Relaxed structures: P-31c Ti6O(0001) on P63/mmc WSe2(0001)

3 cells of Ti6O(0001) on 7 of WSe2(0001), with [1-100] along [5-4-10]; the film is strained by −1.1% and −1.1% in the plane and +0.6% along its normal. The learned potential PET-MAD placed the film on the substrate, for up to three pairs of terminations. DFT then relaxed up to 6 Å on each side of the interface, with the rest of the substrate held and the rest of the film rigid, and the same atoms of each slab alone.

The interface (9 O, 56 Se, 54 Ti and 28 W atoms), relaxed in r2SCAN+rVV10:
147
Lattice="-1.6497 8.5719 0 -6.5986 -5.7146 0 0 0 51.2" pbc="T T F"
Se -6.592 -1.912 6.537
Se -3.293 -1.912 6.537
Se -4.942 0.946 6.537
Se -1.643 0.946 6.537
Se -6.592 3.803 6.537
Se -3.293 3.803 6.537
Se -1.643 6.66 6.537
W -6.595 -3.817 8.2
W -4.945 -0.959 8.2
W -1.646 -0.959 8.2
W -6.595 1.898 8.2
W -3.296 1.898 8.2
W -4.945 4.755 8.2
W -1.646 4.755 8.2
Se -6.595 -1.912 9.861
Se -3.296 -1.912 9.861
Se -4.945 0.945 9.861
Se -1.646 0.945 9.861
Se -6.595 3.803 9.861
Se -3.296 3.803 9.861
Se -1.646 6.66 9.861
Se -6.599 -3.81 13.177
Se -4.949 -0.952 13.177
Se -1.65 -0.952 13.177
Se -6.599 1.905 13.177
Se -3.299 1.905 13.177
Se -4.949 4.762 13.177
Se -1.65 4.762 13.177
W -6.599 -1.905 14.843
W -3.299 -1.905 14.843
W -4.949 0.952 14.843
W -1.65 0.952 14.843
W -6.599 3.81 14.843
W -3.299 3.81 14.843
W -1.65 6.667 14.843
Se -6.599 -3.81 16.509
Se -4.949 -0.952 16.509
Se -1.65 -0.952 16.509
Se -6.599 1.905 16.509
Se -3.299 1.905 16.509
Se -4.949 4.762 16.509
Se -1.65 4.762 16.509
Se -6.599 -1.905 19.718
Se -3.299 -1.905 19.718
Se -4.949 0.952 19.718
Se -1.65 0.952 19.718
Se -6.599 3.81 19.718
Se -3.299 3.81 19.718
Se -1.65 6.667 19.718
W -6.599 -3.81 21.384
W -4.949 -0.952 21.384
W -1.65 -0.952 21.384
W -6.599 1.905 21.384
W -3.299 1.905 21.384
W -4.949 4.762 21.384
W -1.65 4.762 21.384
Se -6.599 -1.905 23.051
Se -3.299 -1.905 23.051
Se -4.949 0.952 23.051
Se -1.65 0.952 23.051
Se -6.599 3.81 23.051
Se -3.299 3.81 23.051
Se -1.65 6.667 23.051
Se -6.582 -3.799 26.263
Se -4.922 -0.904 26.268
Se -1.648 -0.921 26.284
Se -3.302 1.919 26.312
Se -6.601 1.962 26.303
Se -4.931 4.79 26.312
Se -1.663 4.803 26.259
W -6.593 -1.872 27.888
W -3.298 -1.861 27.944
W -1.61 0.977 27.937
W -1.651 6.69 27.932
W -4.979 0.981 27.961
W -3.267 3.83 27.959
W -6.598 3.867 27.975
Se -4.969 -0.936 29.641
Se -1.603 4.781 29.623
Se -6.596 -3.725 29.659
Se -1.641 -0.916 29.737
Se -3.286 1.887 29.678
Se -6.638 1.959 29.709
Se -4.898 4.818 29.705
Ti -6.222 4.112 31.914
Ti -2.777 0.383 32.021
Ti -5.58 1.215 32.004
Ti -3.359 3.211 31.97
Ti -4.073 6.041 32.017
Ti -1.735 7.812 32.014
Ti -5.065 -1.568 32.138
Ti -0.622 2.177 32.146
Ti -1.24 5.036 32.149
Ti -3.94 1.618 34.219
Ti -6.671 2.531 34.203
Ti -4.539 4.418 34.196
Ti -5.57 -3.157 34.294
Ti -3.391 -1.199 34.257
Ti -6.183 -0.317 34.302
Ti -1.147 0.573 34.261
Ti -1.733 3.449 34.306
Ti -2.375 6.314 34.257
O -6.695 -1.912 35.526
O -1.751 -0.962 35.505
O -5.049 2.851 35.473
Ti -2.829 0.313 36.743
Ti -5.572 1.28 36.73
Ti -3.424 3.185 36.728
Ti -6.148 4.094 36.728
Ti -3.959 6.04 36.742
Ti -1.756 7.912 36.741
Ti -5.06 -1.586 36.758
Ti -0.631 2.219 36.754
Ti -1.198 5.058 36.76
Ti -5.585 -3.179 39
Ti -3.403 -1.291 39.002
Ti -6.162 -0.313 39.001
Ti -1.213 0.64 39.001
Ti -3.935 1.583 39
Ti -6.702 2.519 39.002
Ti -1.753 3.471 39.002
Ti -4.513 4.45 39.001
Ti -2.285 6.345 39
O -3.951 -2.863 40.244
O -7.25 0.946 40.244
O -2.301 1.899 40.244
Ti -5.038 -1.604 41.466
Ti -2.837 0.321 41.465
Ti -5.609 1.255 41.464
Ti -0.66 2.208 41.464
Ti -3.389 3.158 41.466
Ti -6.136 4.131 41.465
Ti -1.188 5.084 41.465
Ti -3.959 6.017 41.464
Ti -1.739 7.92 41.466
Ti -5.627 -3.147 43.698
Ti -3.35 -1.263 43.699
Ti -6.159 -0.368 43.708
Ti -1.21 0.584 43.708
Ti -3.977 1.615 43.698
Ti -6.65 2.546 43.699
Ti -1.701 3.499 43.699
Ti -4.509 4.394 43.708
Ti -2.327 6.377 43.698
O -6.694 -1.914 44.717
O -1.744 -0.961 44.717
O -5.044 2.849 44.717

The strained slab of P-31c Ti6O(0001) alone (9 O and 54 Ti atoms), relaxed in r2SCAN+rVV10:
63
Lattice="-1.6497 8.5719 0 -6.5986 -5.7146 0 0 0 25.92" pbc="T T F"
Ti -5.031 -1.587 6.625
Ti -2.857 0.319 6.63
Ti -5.606 1.249 6.636
Ti -0.657 2.202 6.635
Ti -3.382 3.175 6.627
Ti -6.157 4.13 6.63
Ti -1.208 5.082 6.629
Ti -3.957 6.011 6.636
Ti -1.732 7.937 6.627
Ti -5.602 -3.149 8.813
Ti -3.366 -1.253 8.817
Ti -6.147 -0.336 8.812
Ti -1.198 0.617 8.812
Ti -3.952 1.613 8.814
Ti -6.665 2.556 8.817
Ti -1.716 3.509 8.817
Ti -4.498 4.427 8.812
Ti -2.303 6.375 8.813
O -6.687 -1.898 10.073
O -1.738 -0.946 10.074
O -5.038 2.864 10.074
Ti -5.054 -1.574 11.316
Ti -2.83 0.316 11.316
Ti -5.578 1.289 11.317
Ti -0.629 2.241 11.316
Ti -3.404 3.188 11.317
Ti -6.13 4.126 11.316
Ti -1.181 5.078 11.316
Ti -3.928 6.051 11.317
Ti -1.754 7.95 11.317
Ti -5.575 -3.164 13.57
Ti -3.393 -1.276 13.572
Ti -6.152 -0.297 13.571
Ti -1.203 0.655 13.571
Ti -3.925 1.598 13.57
Ti -6.692 2.534 13.572
Ti -1.743 3.487 13.572
Ti -4.503 4.465 13.571
Ti -2.276 6.36 13.57
O -3.941 -2.848 14.813
O -7.241 0.962 14.813
O -2.292 1.914 14.813
Ti -5.029 -1.589 16.035
Ti -2.827 0.337 16.035
Ti -5.599 1.271 16.034
Ti -0.65 2.223 16.034
Ti -3.379 3.173 16.035
Ti -6.127 4.147 16.035
Ti -1.178 5.099 16.035
Ti -3.95 6.033 16.034
Ti -1.729 7.935 16.035
Ti -5.617 -3.132 18.268
Ti -3.34 -1.248 18.269
Ti -6.149 -0.353 18.278
Ti -1.2 0.6 18.278
Ti -3.967 1.63 18.268
Ti -6.64 2.562 18.269
Ti -1.691 3.514 18.269
Ti -4.499 4.41 18.278
Ti -2.317 6.393 18.268
O -6.684 -1.898 19.286
O -1.735 -0.946 19.286
O -5.034 2.864 19.286

The interface (9 O, 56 Se, 54 Ti and 28 W atoms), relaxed in r2SCAN+rVV10:
147
Lattice="-1.6497 8.5719 0 -6.5986 -5.7146 0 0 0 51.2" pbc="T T F"
Se -6.592 -1.912 6.518
Se -3.293 -1.912 6.518
Se -4.942 0.946 6.518
Se -1.643 0.946 6.518
Se -6.592 3.803 6.518
Se -3.293 3.803 6.518
Se -1.643 6.66 6.518
W -6.595 -3.817 8.181
W -4.945 -0.959 8.181
W -1.646 -0.959 8.181
W -6.595 1.898 8.181
W -3.296 1.898 8.181
W -4.945 4.755 8.181
W -1.646 4.755 8.181
Se -6.595 -1.912 9.842
Se -3.296 -1.912 9.842
Se -4.945 0.945 9.842
Se -1.646 0.945 9.842
Se -6.595 3.803 9.842
Se -3.296 3.803 9.842
Se -1.646 6.66 9.842
Se -6.599 -3.81 13.158
Se -4.949 -0.952 13.158
Se -1.65 -0.952 13.158
Se -6.599 1.905 13.158
Se -3.299 1.905 13.158
Se -4.949 4.762 13.158
Se -1.65 4.762 13.158
W -6.599 -1.905 14.824
W -3.299 -1.905 14.824
W -4.949 0.952 14.824
W -1.65 0.952 14.824
W -6.599 3.81 14.824
W -3.299 3.81 14.824
W -1.65 6.667 14.824
Se -6.599 -3.81 16.49
Se -4.949 -0.952 16.49
Se -1.65 -0.952 16.49
Se -6.599 1.905 16.49
Se -3.299 1.905 16.49
Se -4.949 4.762 16.49
Se -1.65 4.762 16.49
Se -6.599 -1.905 19.7
Se -3.299 -1.905 19.7
Se -4.949 0.952 19.7
Se -1.65 0.952 19.7
Se -6.599 3.81 19.7
Se -3.299 3.81 19.7
Se -1.65 6.667 19.7
W -6.599 -3.81 21.366
W -4.949 -0.952 21.366
W -1.65 -0.952 21.366
W -6.599 1.905 21.366
W -3.299 1.905 21.366
W -4.949 4.762 21.366
W -1.65 4.762 21.366
Se -6.599 -1.905 23.032
Se -3.299 -1.905 23.032
Se -4.949 0.952 23.032
Se -1.65 0.952 23.032
Se -6.599 3.81 23.032
Se -3.299 3.81 23.032
Se -1.65 6.667 23.032
Se -1.674 -0.928 26.25
Se -6.591 -3.749 26.257
Se -4.977 -0.896 26.282
Se -6.623 1.95 26.282
Se -3.337 1.972 26.253
Se -4.969 4.807 26.281
Se -1.662 4.809 26.286
W -3.33 -1.857 27.936
W -4.967 1.008 27.948
W -1.667 1.004 27.874
W -6.616 3.85 27.946
W -3.315 3.865 27.945
W -1.674 6.715 27.948
W -6.615 -1.86 27.955
Se -6.649 -3.802 29.582
Se -4.962 -0.888 29.62
Se -1.696 -0.854 29.557
Se -6.63 1.949 29.628
Se -3.265 1.944 29.57
Se -4.969 4.815 29.63
Se -1.664 4.811 29.631
O -6.037 -2.519 32.129
O -4.492 2.174 32.144
O -2.704 6.861 32.154
Ti -6.618 -4.104 33.044
Ti -4.44 -2.253 33.13
Ti -7.162 -1.325 33.121
Ti -2.158 -0.411 33.069
Ti -4.969 0.605 33.13
Ti -7.712 1.53 33.14
Ti -2.821 2.449 33.07
Ti -5.518 3.426 33.138
Ti -3.296 5.359 33.139
Ti -4.993 -3.865 35.329
Ti -2.767 -1.938 35.334
Ti -0.543 -0.036 35.307
Ti -3.324 0.871 35.311
Ti -1.136 2.825 35.31
Ti -3.851 3.746 35.334
Ti -5.505 -1.011 35.351
Ti -6.061 1.875 35.359
Ti -1.685 5.655 35.353
O -3.865 -0.684 36.58
O -7.174 3.13 36.579
O -2.22 4.071 36.58
Ti -6.611 -4.193 37.824
Ti -4.408 -2.257 37.825
Ti -7.192 -1.319 37.829
Ti -2.243 -0.367 37.829
Ti -4.962 0.569 37.824
Ti -7.707 1.553 37.825
Ti -2.758 2.505 37.825
Ti -5.543 3.443 37.829
Ti -3.312 5.331 37.824
Ti -4.982 -3.84 40.081
Ti -2.752 -1.958 40.084
Ti -5.532 -1.02 40.082
Ti -0.583 -0.067 40.082
Ti -3.332 0.922 40.081
Ti -6.052 1.852 40.084
Ti -1.103 2.805 40.084
Ti -3.882 3.742 40.082
Ti -1.682 5.684 40.081
O -6.072 -2.59 41.326
O -4.423 2.172 41.326
O -2.773 6.934 41.326
Ti -6.613 -4.165 42.539
Ti -4.438 -2.282 42.535
Ti -7.161 -1.335 42.535
Ti -2.212 -0.382 42.535
Ti -4.963 0.598 42.539
Ti -7.737 1.527 42.535
Ti -2.788 2.48 42.535
Ti -5.512 3.427 42.535
Ti -3.314 5.36 42.539
Ti -2.782 -1.958 44.746
Ti -5.511 -1.004 44.744
Ti -0.563 -0.051 44.744
Ti -6.082 1.852 44.746
Ti -1.133 2.804 44.746
Ti -3.862 3.759 44.744
Ti -4.96 -3.869 44.753
Ti -3.311 0.893 44.753
Ti -1.661 5.655 44.753

The strained slab of P-31c Ti6O(0001) alone (9 O and 54 Ti atoms), relaxed in r2SCAN+rVV10:
63
Lattice="-1.6497 8.5719 0 -6.5986 -5.7146 0 0 0 25.92" pbc="T T F"
O -6.06 -2.562 6.639
O -4.41 2.2 6.639
O -2.76 6.962 6.639
Ti -6.607 -4.111 7.636
Ti -4.445 -2.262 7.639
Ti -7.142 -1.324 7.638
Ti -2.193 -0.372 7.638
Ti -4.957 0.651 7.636
Ti -7.744 1.547 7.639
Ti -2.795 2.5 7.638
Ti -5.493 3.438 7.638
Ti -3.308 5.413 7.636
Ti -4.977 -3.856 9.861
Ti -2.769 -1.917 9.866
Ti -5.497 -0.986 9.861
Ti -0.548 -0.033 9.861
Ti -3.327 0.906 9.861
Ti -6.069 1.893 9.866
Ti -1.12 2.845 9.866
Ti -3.848 3.777 9.861
Ti -1.678 5.669 9.861
O -3.869 -0.664 11.111
O -7.168 3.146 11.111
O -2.219 4.098 11.111
Ti -6.609 -4.172 12.352
Ti -4.406 -2.236 12.353
Ti -7.19 -1.298 12.357
Ti -2.241 -0.346 12.357
Ti -4.96 0.59 12.352
Ti -7.705 1.574 12.353
Ti -2.756 2.527 12.353
Ti -5.541 3.464 12.357
Ti -3.31 5.352 12.352
Ti -4.98 -3.819 14.609
Ti -2.75 -1.936 14.613
Ti -5.53 -0.999 14.61
Ti -0.581 -0.046 14.61
Ti -3.33 0.943 14.609
Ti -6.05 1.873 14.613
Ti -1.101 2.826 14.613
Ti -3.88 3.764 14.61
Ti -1.681 5.706 14.609
O -6.071 -2.569 15.854
O -4.421 2.193 15.854
O -2.771 6.955 15.854
Ti -6.611 -4.143 17.067
Ti -4.436 -2.261 17.063
Ti -7.16 -1.313 17.064
Ti -2.211 -0.361 17.064
Ti -4.962 0.619 17.067
Ti -7.736 1.549 17.063
Ti -2.787 2.501 17.063
Ti -5.51 3.449 17.064
Ti -3.312 5.381 17.067
Ti -4.959 -3.848 19.281
Ti -2.781 -1.937 19.275
Ti -5.51 -0.982 19.272
Ti -0.561 -0.03 19.272
Ti -3.309 0.914 19.281
Ti -6.08 1.873 19.275
Ti -1.131 2.825 19.275
Ti -3.86 3.78 19.272
Ti -1.659 5.676 19.281
